Relaxed surfaces of Ni12Al11Si (P3)

Miller indices refer to the conventional cell with roughly a = 6.5 Å, c = 8.0 Å. A slab's termination, or an adsorbate's site, needn't be the most stable one. Unless it was free, the lattice is the bulk crystal's, which may come from another functional.

A (12-31) slab (55 Al, 60 Ni and 5 Si atoms), relaxed in r2SCAN with the first 35 atoms held:
120
Lattice="10.1882 0 0 0.0843 13.6937 0 0 0 22.823" pbc="T T F"
Ni 2.193 1.605 9.645
Si 7.224 0.695 9.663
Al 7.25 5.262 9.664
Ni 2.193 6.153 9.698
Al 7.257 9.842 9.671
Al 8.128 3.001 11.082
Ni 2.925 3.92 11.109
Al 8.143 7.55 11.08
Ni 3 8.449 11.093
Al 8.163 12.087 11.086
Ni 3.024 13.017 11.095
Ni 0.351 2.992 11.27
Al 5.444 3.841 11.326
Ni 0.387 7.434 11.283
Al 5.476 8.411 11.298
Ni 0.393 12.062 11.261
Al 5.497 12.958 11.342
Al 3.829 10.691 11.44
Ni 8.852 0.649 11.478
Al 3.781 1.566 11.458
Ni 8.996 5.222 11.521
Al 3.831 6.139 11.474
Ni 8.954 9.777 11.519
Ni 6.293 1.571 11.629
Al 1.093 0.709 11.716
Si 1.145 5.255 11.708
Ni 6.302 6.165 11.69
Al 1.17 9.822 11.709
Ni 6.302 10.713 11.743
Al 1.999 2.954 13.131
Ni 7.049 3.883 13.14
Al 2.049 7.561 13.127
Al 2.064 12.111 13.125
Ni 7.109 13.009 13.138
Ni 7.034 8.48 13.154
Al 10.179 2.96 6.988
Al 10.205 7.553 6.982
Al 10.249 12.102 6.996
Al 5.83 1.568 7.234
Ni 5.056 3.885 7.183
Al 7.466 3.911 7.21
Ni 4.987 8.492 7.181
Al 7.447 8.479 7.197
Ni 5.124 13.022 7.157
Al 7.54 13.046 7.173
Ni 2.348 2.946 7.281
Al 5.841 6.145 7.268
Ni 2.379 7.589 7.294
Al 5.867 10.71 7.293
Ni 2.436 11.966 7.289
Ni 0.685 0.674 7.473
Al 3.098 0.656 7.482
Ni 0.713 5.256 7.451
Al 3.125 5.276 7.471
Ni 0.821 9.815 7.477
Ni 8.318 6.205 7.64
Si 3.139 9.787 7.571
Ni 8.356 10.759 7.644
Ni 8.286 1.62 7.715
Al 4.031 2.959 9.044
Ni 9.079 3.911 9.016
Ni 9.084 8.478 9.001
Al 4.1 12.113 9.041
Ni 9.088 13.069 9.04
Al 4.048 7.489 9.056
Ni 6.471 2.867 9.234
Al 1.378 3.868 9.249
Ni 6.47 7.502 9.216
Ni 6.523 12.123 9.222
Al 1.379 8.407 9.297
Al 1.429 12.984 9.267
Al 9.921 1.593 9.443
Al 9.915 6.143 9.408
Ni 4.831 9.776 9.447
Al 9.945 10.709 9.422
Ni 4.901 0.659 9.478
Ni 4.847 5.207 9.472
Ni 2.265 10.696 9.62
Ni 4.411 2.918 13.314
Ni 4.454 7.551 13.321
Ni 4.493 11.997 13.323
Al 9.58 12.978 13.319
Al 9.514 3.842 13.377
Al 9.541 8.413 13.357
Al 7.852 1.583 13.479
Ni 2.756 5.206 13.521
Al 7.879 6.153 13.51
Ni 2.906 9.764 13.549
Al 7.927 10.722 13.521
Ni 2.789 0.633 13.565
Al 5.203 5.24 13.74
Ni 0.213 6.153 13.693
Si 5.251 9.783 13.732
Al 5.203 0.657 13.756
Ni 0.148 1.605 13.767
Ni 0.227 10.743 13.77
Ni 0.931 3.895 15.136
Ni 0.951 8.47 15.13
Ni 0.945 13.039 15.147
Ni 8.574 2.857 15.343
Al 6.117 2.957 15.311
Al 6.131 7.524 15.342
Ni 8.561 7.511 15.319
Al 6.165 12.14 15.343
Ni 8.59 12.134 15.316
Ni 6.971 0.674 15.5
Al 3.387 3.82 15.492
Ni 6.909 5.22 15.49
Al 3.411 8.383 15.543
Ni 6.872 9.811 15.452
Ni 4.289 10.669 15.543
Al 3.437 12.929 15.508
Si 9.215 0.641 15.65
Al 1.74 1.608 15.593
Ni 4.175 1.564 15.616
Ni 4.185 6.14 15.606
Al 1.755 6.175 15.578
Al 1.836 10.732 15.573
Al 9.245 5.221 15.787
Al 9.245 9.813 15.783

A (2-1-13) slab (66 Al, 72 Ni and 6 Si atoms), relaxed in r2SCAN with the first 48 atoms held:
144
Lattice="11.2067 0 0 5.6033 12.4951 0 0 0 24.8597" pbc="T T F"
Al 10.834 0.561 11.097
Ni 3.89 3.462 11.11
Al 8.983 4.739 11.077
Ni 13.231 7.698 11.115
Al 7.119 8.919 11.065
Ni 11.399 11.745 11.116
Ni 1.868 1.479 11.23
Al 8.046 0.289 11.318
Al 6.19 4.429 11.328
Ni 11.207 5.679 11.273
Al 4.337 8.584 11.337
Ni 9.339 9.847 11.277
Al 5.603 1.66 11.453
Ni 10.664 2.94 11.534
Al 3.736 5.842 11.474
Si 13.074 10.01 11.477
Ni 6.945 11.296 11.48
Ni 8.75 7.117 11.586
Ni 7.859 2.732 11.702
Al 12.844 3.95 11.716
Al 10.957 8.111 11.721
Ni 15.276 11.036 11.69
Al 9.137 12.283 11.724
Ni 6.035 6.906 11.757
Ni 9.494 0.95 13.148
Al 3.38 2.226 13.114
Al 12.723 6.406 13.103
Al 10.834 10.543 13.135
Ni 7.628 5.185 13.152
Ni 5.796 9.232 13.154
Ni 5.603 3.166 13.31
Ni 3.736 7.335 13.315
Ni 13.074 11.461 13.267
Al 11.793 1.916 13.366
Al 9.94 6.071 13.375
Al 8.046 10.271 13.356
Al 9.339 3.33 13.512
Si 7.471 7.497 13.515
Ni 12.548 8.783 13.518
Al 5.603 11.643 13.491
Ni 5.06 0.427 13.571
Ni 3.147 4.604 13.624
Ni 2.256 0.219 13.74
Ni 9.673 8.523 13.728
Al 7.241 1.437 13.754
Ni 11.639 4.393 13.795
Al 5.354 5.598 13.758
Al 14.74 9.77 13.762
Al 1.54 1.433 6.986
Al 10.884 5.589 7.017
Al 9.007 9.772 7.02
Ni 7.685 0.262 7.197
Al 9.907 1.176 7.233
Ni 5.877 4.217 7.168
Al 8.026 5.343 7.223
Ni 3.954 8.491 7.211
Al 6.146 9.51 7.234
Ni 3.685 2.355 7.3
Ni 13.051 6.516 7.303
Al 5.621 6.645 7.287
Ni 11.172 10.691 7.299
Al 14.939 10.876 7.288
Si 7.522 2.526 7.412
Al 5.337 0.625 7.495
Ni 12.477 3.793 7.472
Al 3.508 4.769 7.476
Ni 10.606 7.971 7.496
Al 12.826 8.942 7.5
Ni 8.706 12.144 7.571
Ni 9.687 3.578 7.666
Ni 7.838 7.776 7.683
Ni 6.013 11.954 7.743
Ni 9.478 5.989 9.045
Al 12.725 11.398 9.013
Ni 11.375 1.776 9.061
Al 5.23 3.036 9.055
Al 3.381 7.213 9.053
Ni 7.607 10.221 9.065
Ni 7.479 3.995 9.233
Ni 5.606 8.171 9.233
Ni 14.945 12.355 9.235
Al 2.441 2.802 9.276
Al 11.789 6.957 9.286
Al 9.941 11.104 9.298
Al 11.203 4.183 9.434
Si 1.864 0.041 9.453
Ni 6.934 1.29 9.465
Ni 5.051 5.423 9.48
Al 9.335 8.363 9.451
Ni 14.352 9.618 9.546
Ni 4.082 1.039 9.659
Al 9.121 2.289 9.69
Ni 13.473 5.222 9.67
Al 7.227 6.451 9.682
Ni 11.649 9.407 9.73
Al 5.335 10.61 9.677
Al 7.129 3.894 15.137
Ni 2.028 2.646 15.174
Ni 11.405 6.686 15.191
Al 5.25 8.026 15.174
Ni 9.502 10.905 15.176
Al 14.605 12.197 15.152
Ni 7.48 8.935 15.308
Ni 11.217 0.643 15.352
Al 4.321 3.572 15.407
Ni 9.346 4.809 15.364
Al 13.64 7.765 15.374
Al 11.785 11.904 15.395
Ni 6.969 6.262 15.536
Al 11.202 9.136 15.543
Al 3.725 0.828 15.554
Ni 8.787 2.064 15.599
Si 13.073 4.987 15.555
Ni 5.067 10.391 15.604
Ni 6.016 1.895 15.805
Al 10.991 3.066 15.805
Ni 4.067 6.035 15.778
Al 9.171 7.234 15.791
Ni 13.463 10.217 15.799
Al 7.271 11.39 15.785
Ni 7.613 0.197 17.166
Ni 5.789 4.171 17.205
Ni 3.876 8.42 17.168
Al 1.551 1.373 17.334
Ni 13.095 6.466 17.289
Al 9.032 9.692 17.341
Ni 3.749 2.351 17.354
Al 10.862 5.508 17.385
Ni 11.249 10.69 17.352
Al 9.925 1.028 17.532
Si 7.495 2.534 17.485
Ni 12.589 3.796 17.466
Al 8.019 5.222 17.521
Ni 10.691 7.906 17.542
Al 6.172 9.358 17.533
Ni 8.823 12.09 17.534
Ni 9.603 3.454 17.635
Al 5.597 6.65 17.577
Ni 7.815 7.642 17.625
Al 14.913 10.861 17.613
Ni 5.955 11.807 17.65
Al 5.347 0.595 17.848
Al 3.512 4.73 17.841
Al 12.822 8.869 17.819

A (01-11) slab (33 Al, 36 Ni and 3 Si atoms), relaxed in r2SCAN with the first 24 atoms held:
72
Lattice="6.4702 0 0 -3.2351 9.6609 0 0 0 26.406" pbc="T T F"
Al 4.86 2.647 11.643
Ni -0.676 4.885 11.618
Ni 2.587 8.119 11.555
Ni 2.572 1.676 11.677
Al 1.622 5.878 11.671
Al -1.607 9.11 11.686
Al 4.254 0.039 12.515
Al 0.98 3.28 12.532
Al 4.241 6.487 12.527
Ni 0 0.998 12.57
Ni 3.235 4.168 12.605
Ni 0 7.434 12.573
Ni 2.316 0.133 13.908
Si 3.235 2.291 13.942
Ni -0.997 3.258 13.9
Ni 2.292 6.508 13.898
Al 3.235 8.729 13.944
Al 0 5.486 13.96
Ni 4.802 0.784 14.822
Al 0.587 1.675 14.812
Ni 1.66 3.924 14.835
Al 3.865 4.913 14.825
Al 0.607 8.117 14.816
Ni -1.616 7.187 14.851
Al -1.719 8.979 7.15
Al 4.76 2.539 7.162
Ni -0.707 4.777 7.241
Al 1.538 5.775 7.171
Ni 2.495 1.559 7.251
Ni 2.519 8.04 7.348
Al 4.228 6.429 7.842
Al 4.183 0.013 7.875
Al 0.984 3.22 7.887
Ni 3.23 4.19 8.008
Ni -0.014 7.417 7.992
Ni -0.022 0.934 8.057
Al 3.216 2.252 9.419
Ni -0.949 3.234 9.361
Al -0.025 5.499 9.406
Ni 2.309 6.511 9.376
Si 3.222 8.723 9.416
Ni -1.001 9.657 9.369
Ni 4.878 0.686 10.247
Al 3.847 4.872 10.239
Ni -1.682 7.206 10.23
Al 0.596 8.091 10.227
Al 0.634 1.669 10.257
Ni 1.605 3.951 10.261
Ni 2.578 1.716 16.141
Al 1.621 5.891 16.224
Ni 2.549 8.152 16.208
Al -1.615 9.122 16.247
Al 4.858 2.687 16.27
Ni -0.68 4.935 16.258
Al 1.008 3.299 17.047
Al 4.225 0.099 17.065
Ni 0.026 1.019 17.116
Ni 3.258 4.252 17.113
Al 4.196 6.554 17.067
Ni 0.022 7.434 17.123
Ni 2.288 0.099 18.476
Ni -0.921 3.381 18.474
Si 0.008 5.551 18.54
Ni 2.231 6.516 18.478
Al 3.25 2.352 18.623
Al 3.277 8.744 18.628
Ni 4.944 0.837 19.204
Ni 1.614 4.097 19.182
Ni -1.482 7.194 19.209
Al 0.711 1.805 19.319
Al 3.931 5.014 19.311
Al 0.718 8.257 19.32

A (0001) slab (22 Al, 24 Ni and 2 Si atoms), relaxed in r2SCAN with the first 20 atoms held:
48
Lattice="6.4702 0 0 -3.2351 5.6033 0 0 0 28.8307" pbc="T T F"
Al 0 0 11.32
Ni -0.676 2.256 12.189
Ni 1.619 3.89 12.189
Ni -0.944 5.06 12.189
Al 4.241 0.586 12.967
Al 1.622 1.637 12.967
Al 3.842 3.38 12.967
Ni 0 0 13.711
Al 0 3.736 13.971
Ni 2.587 0.432 14.86
Ni 4.802 2.024 14.86
Ni 2.316 3.147 14.86
Al 0.587 1.516 15.591
Al -2.216 4.337 15.591
Al 1.628 5.354 15.591
Ni 0 3.736 16.34
Si 3.235 1.868 16.598
Ni 1.66 0.193 17.41
Ni 5.473 1.341 17.41
Ni 2.572 4.069 17.41
Ni 2.665 0.523 7.22
Ni 4.685 2.046 7.22
Ni 2.356 3.034 7.22
Al 0.532 1.526 7.594
Al -2.179 4.379 7.594
Al 1.647 5.301 7.594
Ni 0 3.736 8.375
Si 3.235 1.868 8.875
Ni 1.607 0.181 9.542
Ni 5.51 1.301 9.542
Ni 2.588 4.121 9.542
Al 0.981 2.463 10.311
Al -1.592 3.522 10.311
Al 0.611 5.221 10.311
Ni 3.235 1.868 11.089
Al 0.978 2.451 18.22
Al -1.602 3.531 18.22
Al 0.624 5.225 18.22
Ni 3.235 1.868 18.922
Al 0 0 19.15
Ni -0.681 2.263 20.096
Ni 1.616 3.882 20.096
Ni -0.935 5.062 20.096
Al 4.278 0.571 20.818
Al 1.59 1.613 20.818
Al 3.837 3.42 20.818
Ni 0 0 21.418
Al 0 3.736 21.804

A (11-21) slab (44 Al, 48 Ni and 4 Si atoms), relaxed in r2SCAN with the first 34 atoms held:
96
Lattice="10.1882 0 0 -4.0247 9.3595 0 0 0 25.4343" pbc="T T F"
Al -0.667 8.665 10.504
Ni 6.797 0.627 10.94
Al 1.726 1.526 11.12
Al 6.073 3.008 11.067
Al 9.227 0.633 11.185
Ni 8.485 2.959 11.249
Ni 4.239 1.494 11.289
Ni 0.871 3.899 11.294
Al 3.389 3.775 11.489
Ni 6.941 5.08 11.981
Al 1.777 5.985 12.136
Al 6.089 7.448 12.06
Si -0.909 5.072 12.171
Ni -1.668 7.29 12.232
Ni 0.946 8.323 12.269
Ni 4.248 5.963 12.352
Al 3.422 8.241 12.46
Ni 0.736 0.166 12.974
Al 5.799 1.075 13.097
Al -0.055 2.515 13.056
Al 3.141 0.168 13.169
Ni 2.363 2.452 13.222
Ni 4.995 3.42 13.268
Ni 8.273 1.031 13.397
Al 7.467 3.309 13.496
Ni 0.718 4.63 13.932
Al 5.835 5.529 14.112
Al -0.006 7.012 14.06
Al 3.148 4.636 14.177
Ni 2.406 6.962 14.241
Ni -1.84 5.497 14.281
Ni 4.98 7.903 14.287
Al -2.69 7.779 14.481
Ni 0.862 9.083 14.973
Al 3.768 2.44 7.14
Al 8.079 3.964 7.066
Al 1.105 1.603 7.19
Ni 8.835 1.699 7.164
Ni 0.286 3.84 7.315
Ni 2.97 4.711 7.436
Al 5.375 4.726 7.503
Ni 6.242 2.423 7.555
Ni -1.319 6.028 8.027
Al 1.076 6.036 8.03
Al 3.773 6.904 8.023
Al -2.057 8.334 8.008
Ni 0.323 8.328 8.341
Ni 2.97 9.32 8.334
Ni 6.282 6.84 8.398
Al 5.439 9.116 8.371
Ni 2.778 1.056 8.955
Si 5.128 1.038 9.107
Al 1.955 3.443 9.09
Al 7.857 1.993 9.207
Ni 4.41 3.295 9.289
Ni 7.017 4.352 9.28
Ni 0.14 1.935 9.392
Al -0.677 4.253 9.46
Ni 2.78 5.522 9.967
Al 2.012 7.865 10.018
Al -2.323 6.443 10.124
Al 5.175 5.54 10.176
Ni 4.421 7.833 10.198
Ni -3.161 8.787 10.243
Ni 0.155 6.378 10.414
Al 4.05 2.087 15.058
Al 9.894 0.628 15.156
Ni 6.471 1.919 15.227
Si 3.205 9.073 15.151
Ni -1.115 2.942 15.252
Ni 2.218 0.591 15.395
Al 1.367 2.873 15.427
Ni 4.837 4.168 15.981
Al 4.05 6.537 16.034
Al -0.279 5.088 16.05
Al 7.245 4.12 16.152
Ni 6.478 6.456 16.219
Ni 2.207 5.038 16.342
Ni -1.096 7.478 16.32
Al 1.342 7.326 16.508
Ni 4.803 8.655 16.962
Ni 6.337 0.088 17.181
Al 3.851 0.214 17.175
Ni 0.368 1.63 17.2
Al 8.137 1.628 17.218
Ni 2.93 2.52 17.23
Al -2.98 8.669 17.174
Al 5.438 2.359 17.561
Ni -1.137 3.749 17.841
Si 1.117 3.668 18.005
Al -1.988 6.003 18.044
Ni 0.461 5.813 18.101
Ni 3.01 7.01 18.095
Al 3.758 4.648 18.153
Ni 6.219 4.643 18.165
Al 5.374 6.823 18.414

A (02-21) slab (44 Al, 48 Ni and 4 Si atoms), relaxed in r2SCAN with the first 38 atoms held:
96
Lattice="6.4702 0 0 -3.2351 16.7075 0 0 0 24.9135" pbc="T T F"
Ni 2.559 0.768 10.449
Ni -0.944 9.121 10.447
Ni 4.895 6.379 10.642
Al 4.858 1.709 10.771
Al 0.63 7.333 10.902
Al 0.98 15.682 10.89
Al 0 11.244 11.097
Ni 3.235 16.517 11.203
Ni -0.648 3.897 11.272
Ni 2.316 12.279 11.354
Ni 1.619 9.514 11.549
Al 1.628 4.814 11.669
Al 1.006 2.061 11.761
Al 3.842 10.418 11.769
Si 3.235 14.346 11.976
Ni 3.235 2.959 12.064
Ni -0.997 15.287 12.199
Ni 2.572 6.958 12.269
Ni -1.668 12.656 12.411
Al 4.86 7.902 12.502
Al 4.254 5.155 12.627
Al 0.587 13.515 12.645
Al 3.235 0.707 12.866
Ni 0 6.062 12.942
Ni 5.527 1.707 13.086
Ni -0.676 10.062 13.089
Ni 1.66 15.672 13.281
Al 1.622 11.002 13.411
Al 0.98 8.268 13.529
Al -2.605 16.626 13.542
Al 0 3.83 13.737
Ni 3.235 9.103 13.842
Ni 2.587 13.19 13.911
Ni 2.316 4.865 13.993
Ni 1.619 2.099 14.189
Al -1.607 14.107 14.308
Al 3.842 3.004 14.409
Al 4.241 11.355 14.401
Ni -0.638 4.96 7.251
Al 1.583 5.959 7.26
Al 1.128 3.349 7.373
Ni 3.318 4.24 7.745
Al 3.339 15.606 7.744
Ni 2.528 8.084 7.985
Ni -0.908 16.486 8.008
Al -1.672 9.061 8.148
Ni -1.521 13.872 8.144
Al 4.236 6.428 8.17
Al 0.657 14.745 8.213
Al 3.33 1.952 8.375
Ni 0.017 7.264 8.58
Ni 5.557 2.999 8.72
Ni -0.709 11.251 8.798
Ni 4.847 0.162 8.921
Al 0.987 9.522 9.026
Al 1.607 12.156 8.976
Al 0.597 1.162 9.067
Si 0.022 5.07 9.388
Ni 3.239 10.367 9.418
Ni 2.247 5.977 9.602
Ni 2.545 14.327 9.64
Ni 1.578 3.357 9.791
Al -1.602 15.292 9.933
Al 3.835 4.22 10.012
Al -2.262 12.56 9.952
Al 3.229 8.128 10.253
Ni 0.031 13.45 10.277
Si 3.249 6.936 14.597
Ni 0.028 12.256 14.674
Ni -1.012 7.923 14.845
Ni -0.707 16.265 14.902
Ni 4.791 5.244 14.993
Al 4.867 0.496 15.09
Al 0.998 14.47 15.23
Al 0.579 6.185 15.331
Ni 3.251 15.366 15.531
Al 0.066 9.969 15.596
Ni 2.289 11.002 15.728
Ni 5.78 2.653 15.772
Ni 1.783 8.256 15.843
Al 1.592 3.576 16.147
Al 0.974 0.927 16.259
Al 3.926 9.312 16.257
Ni 3.264 1.677 16.387
Ni 2.601 5.736 16.432
Al 3.224 13.127 16.49
Ni -1.524 11.526 16.637
Ni -0.952 14.195 16.638
Al 4.728 6.743 16.898
Al 4.108 3.886 16.989
Al 0.691 12.414 17.012
Ni -0.198 4.855 17.075
Si -0.033 16.25 17.225
Ni 5.353 0.438 17.34
Ni 1.56 14.648 17.513
Al -2.639 15.482 17.845
